Relaxed structures from a DFT study of a Ga dangling bond (backed by two As and one O) near the interface of Al2O3 on Ga-terminated GaAs(001)

They can include metastable forms and reference structures, such as a clean host or a free molecule. Learned potentials proposed many of the starting structures, and made any amorphous part.

A reaction's end (Al56As48Ga56H2O95), relaxed in r2SCAN:
257
Lattice="11.3358 0 0 0 11.3358 0 -0.0466 0.1965 31.2178" pbc="T T T"
Ga 8.666 8.697 0.163
Ga 2.572 8.82 0.236
Ga 8.162 2.741 0.264
O 1.728 4.083 0.254
Ga 5.792 5.502 0.325
Ga 0.132 11.256 0.315
Ga 5.266 0.47 0.494
Ga 2.861 2.903 0.988
As 9.815 4.289 1.385
As 1.26 7.15 1.475
As 7.063 7.264 1.486
As 4.101 10.052 1.706
As 9.895 10.059 1.739
As 1.337 1.331 1.919
As 6.964 1.457 1.878
As 4.368 4.441 1.957
Ga 8.46 5.738 2.917
Ga 11.22 2.964 2.994
Ga 2.694 5.843 3.041
Ga 5.61 8.603 3.005
Ga 11.295 8.533 3.052
Ga 8.45 0.041 3.2
Ga 5.701 2.965 3.333
Ga 2.785 11.344 3.299
As 9.849 7.123 4.445
As 9.847 1.56 4.509
As 1.328 4.348 4.452
As 4.164 7.225 4.466
As 6.999 9.955 4.533
As 4.203 1.506 4.614
As 7.136 4.432 4.569
As 1.322 9.921 4.585
Ga 11.26 0.096 5.915
Ga 2.738 2.945 5.94
Ga 11.268 5.748 5.906
Ga 5.593 5.801 5.897
Ga 8.444 8.532 5.912
Ga 5.625 0.074 5.986
Ga 8.476 2.951 5.977
Ga 2.784 8.574 5.979
As 4.191 4.365 7.324
As 9.851 9.995 7.318
As 1.339 1.498 7.354
As 7.042 1.522 7.365
As 9.883 4.35 7.38
As 1.349 7.154 7.357
As 7.008 7.168 7.363
As 4.19 10.003 7.384
Ga 2.765 0.085 8.785
Ga 8.46 0.081 8.751
Ga 5.594 2.937 8.761
Ga 11.268 2.91 8.785
Ga 8.429 5.744 8.778
Ga 2.785 5.763 8.765
Ga 5.61 8.594 8.793
Ga 11.276 8.601 8.766
As 4.194 1.504 10.179
As 9.855 1.48 10.203
As 1.368 4.335 10.15
As 7.013 4.332 10.209
As 4.177 7.191 10.204
As 9.84 7.186 10.172
As 1.356 10.003 10.221
As 7.047 10.021 10.17
Ga 11.294 5.768 11.54
Ga 5.635 0.087 11.587
Ga 11.284 0.095 11.648
Ga 2.751 2.915 11.567
Ga 8.404 2.864 11.622
Ga 5.606 5.789 11.613
Ga 8.435 8.605 11.605
Ga 2.772 8.591 11.674
As 4.146 4.345 12.947
As 9.893 4.315 12.914
As 1.376 1.535 13.045
As 1.324 7.127 13.044
As 6.984 7.254 13.038
As 4.254 10.036 13.036
As 9.873 9.977 13.047
As 6.991 1.458 13.095
Ga 8.486 5.762 14.234
Ga 2.883 0.164 14.428
Ga 5.486 2.947 14.395
Ga 11.273 2.985 14.432
Ga 2.772 5.7 14.439
Ga 11.305 8.589 14.493
Ga 8.43 11.315 14.492
Ga 5.545 8.608 14.591
As 6.991 4.442 15.566
As 9.869 1.492 15.794
As 9.831 7.044 15.816
As 1.58 9.97 15.77
As 1.354 4.315 15.95
As 4 7.186 15.89
As 4.118 1.647 15.981
As 7.083 9.954 16.083
Ga 8.219 2.895 16.881
Ga 0.222 0.193 16.966
Ga 5.619 5.813 17.036
Ga 5.81 0.399 17.217
Ga 0.159 5.979 17.315
Ga 8.207 8.019 17.339
Ga 2.378 2.723 17.596
Ga 2.646 8.579 17.673
O 6.989 1.783 17.878
O 6.666 7.153 17.945
O 0.902 7.681 17.896
H 5.034 4.746 18.032
O 1.287 1.24 18.182
O 8.703 3.699 18.445
O 11.163 10.411 18.421
O 4.313 8.395 18.637
O 4.785 11.231 18.684
Al 11.104 8.704 18.806
O 11.252 5.088 18.919
O 9.427 8.005 18.856
O 2.824 3.887 18.993
O 2.315 9.983 19.211
Al 7.542 2.435 19.492
Al 5.819 7.619 19.532
Al 1.116 11.294 19.55
Al 10.026 3.877 19.669
Al 4.017 9.751 19.781
Al 5.207 0.79 20.102
O 6.387 3.78 20.075
Al 4.386 4.049 20.074
Al 1.383 4.754 20.116
O 4.919 6.06 20.212
O 6.92 0.757 20.311
O 9.131 2.31 20.303
O 0.339 3.17 20.34
O 1.881 6.602 20.274
O 7.341 6.911 20.396
O 6.074 9.307 20.428
Al 8.881 7.688 20.577
O -0.019 8.601 20.584
O 4.351 2.233 20.688
Al 7.234 5.199 20.802
O 10.896 11.285 20.767
O 9.047 4.914 20.855
O 1.856 0.885 20.997
Al 3.465 6.697 21.032
O 8.737 9.368 21.11
O 3.83 8.448 21.157
Al 7.332 10.502 21.196
O 4.281 11.016 21.18
Al 9.738 1.13 21.349
O 3.082 4.657 21.266
Al 0.576 7.076 21.405
Al 10.405 9.805 21.587
Al 0.899 2.212 21.662
O 0.314 5.293 21.651
Al 3.388 1.186 21.82
O 9.889 7.136 22.046
O 8.567 0.246 22.222
Al 5.018 9.28 22.241
Al 9.995 5.261 22.389
O 6.759 5.209 22.52
O 10.77 1.848 22.617
O 2.167 2.742 22.812
O 6.469 10.331 22.836
O 3.544 6.553 22.907
Al 2.977 4.485 23.025
O 1.052 7.684 23.015
O 6.035 7.874 23.026
O 6.674 2.111 23.256
O 9.023 3.854 23.309
Al 5.389 6.187 23.318
O 10.751 9.693 23.321
O 3.986 0.85 23.459
Al 7.232 3.796 23.502
O 4.627 4.371 23.611
O 3.724 9.406 23.602
Al 7.658 0.348 23.751
Al 10.648 7.62 23.824
Al 2.648 7.918 23.792
Al 9.843 2.457 24
O 10.636 5.824 24.025
Al 7.136 8.86 24.081
O 1.489 0.691 24.278
Al 5.336 1.621 24.272
Al 0.377 10.672 24.471
Al 3.078 10.894 24.46
Al 1.54 2.573 24.61
O 2.028 4.443 24.555
O 8.244 10.19 24.564
O 8.77 7.808 24.677
O 8.76 1.395 24.838
O 11.159 3.084 24.96
O 1.758 9.691 25.017
O 5.294 6.285 25.073
O 6.419 0.498 25.208
O 6.814 4.211 25.151
Al 5.002 4.454 25.401
Al 10.869 4.804 25.399
O 4.679 2.647 25.516
O 2.324 7.183 25.469
Al 9.476 9.384 25.504
O 11.015 8.169 25.57
O 6.109 8.956 25.616
O 10.604 10.779 25.824
O 3.983 11.392 25.942
Al 2.244 5.461 26.015
Al 1.331 8.462 26.232
O 9.388 5.128 26.329
Al 5.849 7.334 26.337
Al 7.791 1.151 26.417
O 2.029 2.306 26.374
Al 5.646 10.523 26.371
Al 8.959 7.096 26.499
Al 3.704 1.73 26.605
O 3.753 4.863 26.646
Al 7.601 4.568 26.707
O 0.625 5.233 26.738
O 7.335 6.503 26.812
O 7.923 2.782 27.039
O 8.869 8.909 27.095
O 4.61 7.23 27.583
Al 10.539 11.089 27.553
O 6.68 11.492 27.612
O 9.075 0.685 27.802
Al 0.864 2.299 27.772
O 6.051 4.525 27.797
O 2.087 9.013 27.755
O 4.83 9.834 27.85
O 0.703 0.554 28.018
O 10.675 3.16 27.989
O 9.944 6.915 27.993
Al 10.402 5.173 28.099
O 4.352 1.679 28.221
Al 4.51 5.534 28.261
Al 9.015 2.652 28.429
Al 3.745 8.534 28.391
O 11.007 9.697 28.507
O 8.632 4.512 28.751
Al 9.654 8.546 28.763
Al 4.832 11.312 28.773
Al 1.424 10.351 28.916
O 1.86 2.836 29.122
O 3.041 5.374 29.125
Al 7.693 11.454 29.218
Al 6.954 4.858 29.289
O 3.023 11.289 29.292
Al 3.137 1.717 29.537
O 0.102 5.345 29.581
O 5.69 6.037 29.73
O 8.425 9.839 29.711
Al 1.714 4.573 29.796
O 8.286 1.845 29.878
O 3.514 8.476 30.071
O 6.01 11.448 30.087
H 10.782 0.964 30.398
O 9.784 7.723 30.469
O 1.172 10.14 30.702
O 6.9 4.219 30.923
O 3.941 1.971 31.06
Ga 10.859 6.258 31.139

A reaction's end (Al56As48Ga56H2O95), relaxed in r2SCAN:
257
Lattice="11.3358 0 0 0 11.3358 0 -0.0466 0.1965 31.2178" pbc="T T T"
Ga 10.875 6.132 -0.002
O 1.864 4.236 0.149
Ga 8.686 8.78 0.205
Ga 8.117 2.74 0.291
Ga 5.734 5.471 0.409
Ga 5.161 0.546 0.452
Ga 2.479 8.835 0.469
Ga 2.782 2.93 0.959
As 9.778 4.31 1.407
As 7.039 7.284 1.47
As 1.217 7.112 1.595
As 4.098 10.098 1.741
As 9.925 10.229 1.676
As 1.248 1.361 1.861
As 6.887 1.453 1.878
As 4.309 4.404 2.013
Ga 8.42 5.763 2.933
Ga 11.199 2.963 3.02
Ga 5.6 8.608 3.022
Ga 11.221 8.632 3.036
Ga 2.666 5.808 3.13
Ga 8.407 0.02 3.181
Ga 2.71 0.094 3.279
Ga 5.669 2.96 3.372
As 9.816 7.166 4.442
As 9.786 1.569 4.508
As 1.275 4.343 4.511
As 4.138 7.242 4.484
As 4.168 1.51 4.642
As 7.106 4.445 4.584
As 1.29 9.964 4.579
As 6.965 9.967 4.555
Ga 11.215 0.118 5.913
Ga 5.566 5.812 5.913
Ga 11.227 5.784 5.919
Ga 8.411 8.543 5.926
Ga 5.59 0.081 6.005
Ga 2.704 2.945 5.972
Ga 8.449 2.965 5.99
Ga 2.745 8.606 5.976
As 4.165 4.373 7.338
As 9.825 10.005 7.327
As 1.302 1.498 7.373
As 7.015 1.531 7.377
As 9.854 4.368 7.392
As 1.323 7.177 7.363
As 6.982 7.175 7.379
As 4.159 10.009 7.4
Ga 2.733 0.088 8.797
Ga 8.436 0.09 8.758
Ga 5.57 2.943 8.772
Ga 11.241 2.924 8.793
Ga 2.759 5.777 8.767
Ga 8.403 5.75 8.792
Ga 5.583 8.6 8.803
Ga 11.251 8.615 8.775
As 4.171 1.505 10.188
As 9.835 1.485 10.211
As 1.349 4.342 10.155
As 6.991 4.333 10.222
As 4.156 7.193 10.214
As 9.821 7.19 10.181
As 1.335 10.004 10.237
As 7.027 10.024 10.177
Ga 11.277 5.77 11.545
Ga 5.616 0.086 11.591
Ga 2.733 2.92 11.57
Ga 8.385 2.864 11.628
Ga 5.587 5.79 11.62
Ga 8.416 8.607 11.61
Ga 11.266 0.099 11.653
Ga 2.756 8.591 11.683
As 9.88 4.312 12.918
As 1.364 1.534 13.049
As 4.133 4.342 12.955
As 1.313 7.122 13.05
As 6.97 7.251 13.045
As 4.243 10.03 13.045
As 6.977 1.452 13.1
As 9.86 9.974 13.05
Ga 8.475 5.759 14.236
Ga 2.871 0.16 14.428
Ga 5.477 2.941 14.396
Ga 11.26 2.978 14.431
Ga 2.759 5.693 14.443
Ga 11.297 8.587 14.49
Ga 8.418 11.308 14.493
Ga 5.536 8.602 14.6
As 6.988 4.429 15.569
As 9.862 1.479 15.795
As 9.832 7.037 15.813
As 1.579 9.956 15.769
As 1.347 4.3 15.948
As 4.001 7.165 15.901
As 4.117 1.634 15.984
As 7.083 9.942 16.087
Ga 8.219 2.885 16.881
Ga 0.217 0.177 16.958
Ga 5.626 5.794 17.046
Ga 5.813 0.386 17.215
Ga 0.163 5.97 17.305
Ga 8.217 8.007 17.339
Ga 2.382 2.705 17.583
Ga 2.665 8.556 17.668
O 6.99 1.773 17.885
O 6.683 7.13 17.945
O 0.913 7.664 17.894
H 5.045 4.714 18.044
O 1.293 1.218 18.168
O 8.713 3.687 18.445
O 11.172 10.393 18.423
O 4.342 8.385 18.638
O 4.801 11.206 18.686
Al 11.114 8.685 18.8
O 11.26 5.088 18.916
O 9.437 7.995 18.858
O 2.83 3.872 18.98
O 2.326 9.95 19.203
Al 7.562 2.42 19.494
Al 5.848 7.609 19.53
Al 1.138 11.27 19.528
Al 10.043 3.867 19.66
Al 4.026 9.735 19.78
Al 4.424 4.029 20.034
Al 5.233 0.765 20.1
O 6.416 3.769 20.08
Al 1.404 4.739 20.088
O 4.963 6.055 20.193
O 6.946 0.738 20.316
O 9.158 2.29 20.293
O 0.361 3.157 20.31
O 1.915 6.579 20.267
O 7.374 6.899 20.398
O 6.105 9.29 20.449
Al 8.911 7.675 20.587
O -0.017 8.563 20.584
O 4.38 2.217 20.663
Al 7.262 5.189 20.805
O 10.927 11.265 20.775
O 9.074 4.89 20.863
O 1.891 0.859 20.955
Al 3.507 6.671 21.015
O 8.766 9.354 21.125
O 3.144 4.647 21.239
O 3.856 8.427 21.156
Al 7.364 10.492 21.206
O 4.301 10.999 21.18
Al 9.767 1.116 21.343
Al 0.61 7.049 21.395
Al 0.932 2.183 21.609
O 0.338 5.272 21.641
Al 10.433 9.786 21.591
Al 3.408 1.188 21.811
O 9.899 7.105 22.078
O 8.6 0.245 22.232
Al 5.064 9.259 22.227
Al 10.029 5.233 22.397
O 6.803 5.207 22.528
O 10.814 1.849 22.6
O 2.234 2.69 22.737
O 6.505 10.324 22.844
O 3.598 6.524 22.893
Al 3.067 4.456 22.983
O 1.073 7.662 23
O 6.08 7.869 23.045
O 6.72 2.117 23.267
O 9.066 3.842 23.326
Al 5.439 6.183 23.33
O 10.77 9.671 23.328
O 4.032 0.847 23.449
Al 7.271 3.801 23.524
O 4.694 4.341 23.628
O 3.774 9.375 23.585
Al 7.684 0.346 23.759
Al 10.653 7.581 23.821
Al 2.681 7.893 23.752
Al 9.871 2.423 23.989
O 10.679 5.783 24.061
Al 7.164 8.876 24.101
O 1.539 0.653 24.215
Al 5.378 1.614 24.271
O 2.068 4.402 24.448
Al 0.431 10.648 24.441
Al 3.131 10.865 24.425
Al 1.581 2.542 24.519
O 8.289 10.197 24.568
O 8.788 7.817 24.702
O 8.789 1.387 24.848
O 11.179 3.026 24.982
O 1.799 9.637 24.955
O 5.323 6.277 25.085
O 6.442 0.483 25.199
O 6.885 4.247 25.173
Al 5.075 4.43 25.425
Al 10.85 4.748 25.44
O 2.31 7.098 25.412
Al 9.532 9.409 25.5
O 4.773 2.622 25.554
O 11.026 8.126 25.566
O 6.135 8.973 25.646
O 10.707 10.775 25.833
Al 2.297 5.376 25.923
O 3.997 11.367 25.925
Al 1.347 8.405 26.149
O 2.085 2.333 26.248
Al 5.9 7.338 26.327
Al 7.803 1.148 26.419
O 9.43 5.185 26.399
Al 5.649 10.533 26.421
Al 8.997 7.145 26.525
Al 3.706 1.71 26.568
O 3.776 4.824 26.616
O 0.79 4.814 26.716
Al 7.611 4.601 26.773
O 7.374 6.535 26.839
O 7.893 2.793 27.053
O 8.955 8.973 27.109
Al 0.833 2.917 27.48
Al 10.616 11.191 27.542
O 4.681 7.239 27.58
O 6.73 11.462 27.582
O 2.062 8.871 27.662
O 9.104 0.73 27.784
O 5.986 4.56 27.776
O 0.479 1.109 27.94
O 4.747 9.835 27.895
O 9.941 6.975 28.048
O 10.533 3.367 28.086
O 4.211 1.613 28.226
Al 4.426 5.558 28.215
Al 10.149 5.207 28.3
Al 3.688 8.449 28.332
Al 8.974 2.591 28.439
O 11.122 9.826 28.553
O 8.457 4.587 28.765
Al 9.691 8.648 28.797
H 0.296 1.156 28.938
O 1.868 3.106 28.936
O 2.845 5.749 28.9
Al 4.563 11.271 28.858
Al 1.585 9.838 29.228
Al 7.59 11.442 29.22
Al 6.79 4.827 29.327
O 2.749 11.309 29.26
Al 2.891 1.765 29.453
O 0.016 5.434 29.637
Al 1.696 4.781 29.713
O 8.407 9.872 29.704
O 5.476 5.94 29.791
O 8.189 1.837 29.879
O 3.017 8.742 29.92
O 5.869 11.43 30.054
O 9.819 7.819 30.504
O 1.042 10.029 30.925
O 3.781 1.968 30.964
O 6.828 4.207 30.962
Ga -0.013 0.358 31.117

A reaction's end (Al56As48Ga56H2O95), relaxed in r2SCAN:
257
Lattice="11.3358 0 0 0 11.3358 0 -0.0466 0.1965 31.2178" pbc="T T T"
Ga 8.185 2.723 0.231
O 1.853 4.194 0.216
Ga 8.667 8.699 0.156
Ga 5.809 5.456 0.347
Ga 2.594 8.88 0.291
Ga 0.139 11.253 0.312
Ga 5.306 0.558 0.528
Ga 2.887 2.921 0.935
As 9.832 4.293 1.369
As 1.313 7.132 1.436
As 7.069 7.258 1.474
As 9.912 10.049 1.732
As 4.135 10.107 1.739
As 1.353 1.36 1.878
As 7.02 1.478 1.901
As 4.39 4.417 1.985
Ga 8.479 5.74 2.907
Ga 11.236 2.974 2.983
Ga 2.73 5.838 3.043
Ga 0.003 8.536 3.027
Ga 5.636 8.6 3.008
Ga 8.485 0.029 3.209
Ga 2.775 0.054 3.305
Ga 5.732 2.967 3.358
As 1.345 4.353 4.445
As 9.883 7.126 4.423
As 9.871 1.567 4.505
As 4.182 7.234 4.465
As 7.019 9.956 4.534
As 4.224 1.512 4.624
As 7.165 4.444 4.577
As 1.338 9.933 4.577
Ga 11.275 0.103 5.917
Ga 2.756 2.956 5.942
Ga 5.614 5.809 5.9
Ga 11.287 5.752 5.901
Ga 8.473 8.532 5.903
Ga 5.641 0.073 5.991
Ga 8.499 2.955 5.979
Ga 2.8 8.586 5.976
As 4.208 4.375 7.322
As 1.364 7.162 7.349
As 9.867 9.999 7.314
As 1.357 1.504 7.351
As 7.059 1.527 7.361
As 9.904 4.356 7.379
As 7.032 7.175 7.358
As 4.206 10.005 7.385
Ga 2.779 0.09 8.786
Ga 8.474 0.085 8.751
Ga 5.609 2.942 8.76
Ga 11.285 2.914 8.786
Ga 8.445 5.747 8.778
Ga 2.799 5.771 8.763
Ga 5.628 8.597 8.793
Ga 11.291 8.606 8.764
As 1.382 4.342 10.146
As 4.207 1.51 10.176
As 9.868 1.484 10.199
As 7.026 4.336 10.206
As 4.191 7.196 10.201
As 9.853 7.192 10.169
As 1.369 10.007 10.219
As 7.06 10.027 10.168
Ga 11.305 5.772 11.539
Ga 5.645 0.091 11.586
Ga 11.294 0.098 11.649
Ga 2.762 2.92 11.565
Ga 8.415 2.867 11.621
Ga 5.617 5.792 11.613
Ga 8.446 8.609 11.605
Ga 2.784 8.595 11.674
As 4.155 4.349 12.944
As 9.903 4.32 12.91
As 1.384 1.54 13.042
As 1.333 7.131 13.04
As 6.993 7.258 13.035
As 4.263 10.041 13.033
As 9.881 9.981 13.046
As 7 1.462 13.092
Ga 8.492 5.763 14.233
Ga 2.889 0.167 14.426
Ga 5.493 2.95 14.394
Ga 11.28 2.989 14.432
Ga 2.781 5.703 14.438
Ga 11.309 8.59 14.493
Ga 8.434 11.318 14.494
Ga 5.549 8.612 14.591
As 6.995 4.448 15.562
As 9.872 1.497 15.791
As 9.833 7.047 15.815
As 1.582 9.975 15.766
As 1.36 4.32 15.948
As 4 7.195 15.884
As 4.121 1.65 15.977
As 7.085 9.958 16.083
Ga 8.22 2.9 16.879
Ga 0.221 0.194 16.965
Ga 5.619 5.823 17.03
Ga 5.809 0.403 17.22
Ga 0.161 5.983 17.317
Ga 8.206 8.021 17.342
Ga 2.377 2.722 17.596
Ga 2.636 8.592 17.68
O 6.991 1.786 17.87
O 6.66 7.162 17.941
O 0.896 7.688 17.894
H 5.034 4.758 18.022
O 1.284 1.24 18.178
O 8.697 3.706 18.441
O 11.159 10.41 18.416
O 4.306 8.4 18.626
O 4.775 11.246 18.682
Al 11.099 8.705 18.814
O 11.248 5.089 18.915
O 9.422 8.007 18.858
O 2.828 3.886 18.984
O 2.311 9.986 19.203
Al 7.532 2.433 19.491
Al 5.809 7.624 19.533
Al 1.107 11.293 19.551
Al 10.022 3.877 19.666
Al 4.017 9.757 19.775
Al 5.193 0.797 20.11
O 6.376 3.781 20.071
Al 4.37 4.046 20.082
Al 1.373 4.759 20.124
O 4.901 6.065 20.213
O 6.906 0.763 20.306
O 9.125 2.306 20.292
O 0.336 3.173 20.335
O 1.86 6.611 20.279
O 7.329 6.912 20.39
O 6.064 9.315 20.413
Al 8.868 7.691 20.579
O -0.028 8.605 20.591
O 4.336 2.235 20.702
O 9.04 4.914 20.846
Al 7.229 5.2 20.796
O 10.882 11.281 20.763
O 1.845 0.883 20.993
Al 3.447 6.711 21.029
O 3.82 8.458 21.146
O 8.723 9.369 21.111
Al 7.316 10.504 21.199
O 4.268 11.014 21.176
Al 9.724 1.127 21.346
O 3.05 4.656 21.255
Al 0.556 7.077 21.419
Al 10.39 9.806 21.594
Al 0.891 2.213 21.66
O 0.299 5.29 21.655
Al 3.369 1.18 21.834
O 9.877 7.133 22.042
O 8.55 0.246 22.22
Al 4.981 9.297 22.25
Al 9.977 5.255 22.389
O 6.764 5.221 22.513
O 10.761 1.848 22.605
O 2.166 2.731 22.812
O 6.44 10.344 22.836
O 3.521 6.565 22.896
Al 2.96 4.484 23.014
O 1.028 7.678 23.034
O 6.006 7.895 23.032
O 6.655 2.104 23.236
O 9.006 3.847 23.294
Al 5.378 6.197 23.3
O 10.742 9.689 23.327
O 3.975 0.812 23.457
Al 7.214 3.788 23.484
O 4.623 4.403 23.561
O 3.681 9.401 23.607
Al 7.638 0.367 23.756
Al 10.611 7.615 23.831
Al 2.63 7.907 23.8
Al 9.839 2.459 23.989
O 10.607 5.818 24.027
Al 7.078 8.905 24.098
O 1.481 0.68 24.279
Al 5.321 1.598 24.262
O 2.023 4.448 24.545
Al 0.371 10.664 24.478
Al 3.072 10.889 24.498
Al 1.541 2.565 24.621
O 8.222 10.203 24.561
O 8.758 7.819 24.673
O 8.763 1.395 24.822
O 11.155 3.088 24.942
O 6.79 4.198 25.133
O 5.285 6.285 25.056
O 1.738 9.691 25.076
O 6.403 0.528 25.221
O 4.597 2.66 25.42
Al 4.979 4.444 25.354
Al 10.864 4.798 25.399
O 2.321 7.178 25.489
Al 9.443 9.388 25.503
O 10.986 8.14 25.586
O 6.074 8.992 25.649
O 10.59 10.763 25.822
Al 2.236 5.446 26.018
O 3.969 11.395 25.977
Al 1.29 8.432 26.242
O 9.386 5.113 26.339
Al 5.873 7.337 26.304
Al 7.815 1.139 26.412
O 2.01 2.312 26.372
Al 8.973 7.089 26.492
Al 5.614 10.58 26.5
Al 3.717 1.758 26.617
O 3.751 4.839 26.628
Al 7.587 4.556 26.681
O 0.619 5.231 26.735
O 7.345 6.495 26.784
O 7.922 2.786 27.024
O 8.863 8.894 27.097
Al 10.551 11.121 27.537
O 4.65 7.166 27.561
O 6.845 11.398 27.562
O 9.162 0.778 27.786
Al 0.898 2.318 27.803
O 6.063 4.53 27.787
O 2.036 8.928 27.815
O 4.787 9.758 27.894
O 0.723 0.56 28.018
O 10.692 3.169 28.019
O 9.933 6.902 28.007
Al 10.377 5.146 28.11
O 4.375 1.955 28.158
Al 4.502 5.476 28.22
Al 3.688 8.389 28.293
Al 9.02 2.603 28.41
O 10.985 9.724 28.512
Al 9.641 8.547 28.749
O 8.636 4.482 28.788
Al 1.375 10.381 28.919
O 2.96 5.593 29.024
O 1.908 2.88 29.143
Al 7.583 11.407 29.211
Al 6.946 4.822 29.287
O 2.956 11.359 29.336
Al 3.296 1.782 29.448
Al 4.499 10.481 29.446
O 0.101 5.346 29.581
Al 1.743 4.627 29.746
O 8.392 9.822 29.713
O 5.633 5.966 29.751
O 8.212 1.803 29.866
O 3.737 8.9 30.014
O 5.92 11.264 30.151
H 10.796 0.934 30.375
O 9.798 7.736 30.47
O 1.175 10.098 30.707
O 6.912 4.204 30.937
O 3.999 2.007 31.048
Ga 10.859 6.264 31.114
